Relaxed structures from a DFT study of these cases:
- solid Ta(dmamp)2(NtBu)Cl; molecular crystal, 4 formula units per primitive cell
- gaseous Ta(dmamp)2(NtBu)Cl; 4 formula units per primitive cell

They can include metastable forms, forms that only their symmetry keeps from distorting, and reference structures, such as a clean host or a free molecule. Many lattices were held, and may come from another functional.

The crystal (TaC16H37N3O2Cl), relaxed in rev-vdW-DF2 with the lattice free:
{"group": "P2_1/c", "cell": {"a": 9.835, "b": 13.099, "c": 18.779, "beta": 118.19}, "sites": [["C", "4e", 0.0338, 0.0801, 0.1275], ["C", "4e", 0.0789, 0.7486, 0.8723], ["C", "4e", 0.0898, 0.5996, 0.8003], ["C", "4e", 0.1143, 0.6358, 0.3878], ["C", "4e", 0.2179, 0.222, 0.3828], ["C", "4e", 0.2314, 0.171, 0.9198], ["C", "4e", 0.2354, 0.5721, 0.0653], ["C", "4e", 0.2404, 0.6116, 0.4739], ["C", "4e", 0.2537, 0.0851, 0.6446], ["C", "4e", 0.2578, 0.1411, 0.4491], ["C", "4e", 0.261, 0.5317, 0.1474], ["C", "4e", 0.3271, 0.6793, 0.8936], ["C", "4e", 0.3298, 0.2123, 0.3474], ["C", "4e", 0.4176, 0.5738, 0.213], ["C", "4e", 0.4298, 0.5045, 0.3363], ["C", "4e", 0.4475, 0.163, 0.162], ["Cl", "4e", 0.2559, 0.6883, 0.693], ["H", "4e", 0.0134, 0.5024, 0.6169], ["H", "4e", 0.0286, 0.1131, 0.7473], ["H", "4e", 0.044, 0.2395, 0.6712], ["H", "4e", 0.0766, 0.1094, 0.0866], ["H", "4e", 0.0871, 0.5512, 0.8478], ["H", "4e", 0.1018, 0.7075, 0.9284], ["H", "4e", 0.1234, 0.0924, 0.1904], ["H", "4e", 0.1283, 0.5405, 0.0161], ["H", "4e", 0.1401, 0.1098, 0.5965], ["H", "4e", 0.1536, 0.5606, 0.7735], ["H", "4e", 0.1556, 0.1656, 0.9481], ["H", "4e", 0.1724, 0.1432, 0.4713], ["H", "4e", 0.1972, 0.1109, 0.8735], ["H", "4e", 0.2052, 0.6368, 0.5188], ["H", "4e", 0.2275, 0.656, 0.0648], ["H", "4e", 0.2552, 0.0643, 0.4247], ["H", "4e", 0.2599, 0.5286, 0.4804], ["H", "4e", 0.271, 0.1182, 0.702], ["H", "4e", 0.3019, 0.2318, 0.7985], ["H", "4e", 0.3215, 0.1352, 0.3221], ["H", "4e", 0.3242, 0.0409, 0.8054], ["H", "4e", 0.3324, 0.5501, 0.0544], ["H", "4e", 0.3341, 0.6303, 0.9432], ["H", "4e", 0.3392, 0.1236, 0.1504], ["H", "4e", 0.343, 0.1159, 0.6309], ["H", "4e", 0.3509, 0.6487, 0.4885], ["H", "4e", 0.3514, 0.1557, 0.9661], ["H", "4e", 0.3736, 0.1543, 0.5002], ["H", "4e", 0.3842, 0.6407, 0.8628], ["H", "4e", 0.3865, 0.7485, 0.419], ["H", "4e", 0.4406, 0.6461, 0.191], ["H", "4e", 0.4418, 0.1804, 0.1035], ["H", "4e", 0.4422, 0.5256, 0.3957], ["H", "4e", 0.4503, 0.2253, 0.394], ["H", "4e", 0.4574, 0.2344, 0.1948], ["H", "4e", 0.4695, 0.5418, 0.6557], ["H", "4e", 0.4871, 0.0201, 0.2762], ["N", "4e", 0.0617, 0.206, 0.3213], ["N", "4e", 0.1647, 0.6992, 0.834], ["N", "4e", 0.4173, 0.5981, 0.2897], ["O", "4e", 0.1398, 0.5701, 0.1611], ["O", "4e", 0.1641, 0.6017, 0.3314], ["Ta", "4e", 0.14, 0.6755, 0.2351]]}

A free molecule (16 C, 1 Cl, 37 H, 3 N, 2 O and 1 Ta atoms), relaxed in rev-vdW-DF2:
60
pbc="F F F"
H 1.749 3.477 -1.806
H 3.516 3.414 -1.573
H 2.43 3.294 -0.163
H 2.667 0.015 -2.986
H 3.622 1.505 -3.271
H 1.841 1.522 -3.451
H 3.574 1.115 0.501
H 4.645 1.182 -0.931
H 3.612 -0.255 -0.637
H 0.908 1.763 3.289
H 0.598 3.375 2.58
H 1.439 2.119 1.618
H -2.734 1.507 2.556
H -1.86 2.877 3.288
H -1.45 1.204 3.754
H 0.992 -3.32 -2.23
H 1.09 -4.877 -1.349
H 2.452 -3.72 -1.277
H 2.463 -3.557 1.142
H 1.182 -4.797 1.252
H 1.001 -3.236 2.098
H -3.646 2.188 -0.201
H -3.03 0.726 0.64
H -3.323 0.678 -1.124
H -1.922 1.829 -2.624
H -0.504 2.737 -2.038
H -2.165 3.385 -1.75
H -2.984 -2.173 -1.136
H -3.545 -1.462 0.408
H -3.41 -3.237 0.253
H -2.219 -1.435 2.281
H -1.906 -3.208 2.261
H -0.553 -2.015 2.286
H -1.825 3.378 0.783
H -0.178 3.084 0.146
H -1.084 -3.35 -1.22
H -1.108 -4.264 0.316
Cl -1.093 -0.743 -2.51
N 1.272 0.942 -0.904
O -0.536 0.416 1.417
O 1.046 -1.742 -0.153
C 2.555 3.007 -1.219
C 2.677 1.109 -2.865
C 3.664 0.842 -0.562
C 0.649 2.295 2.361
C -1.752 1.847 2.914
C 1.356 -3.807 -1.313
C 1.375 -3.714 1.184
C 2.521 1.476 -1.377
C -0.684 1.777 1.815
C 0.738 -3.13 -0.083
C -2.983 1.305 -0.289
C -1.545 2.47 -1.818
C -2.954 -2.271 -0.043
C -1.555 -2.22 1.898
C -1.077 2.594 0.546
C -0.8 -3.308 -0.158
N -1.589 1.72 -0.544
N -1.558 -2.179 0.423
Ta -0.057 -0.156 -0.404
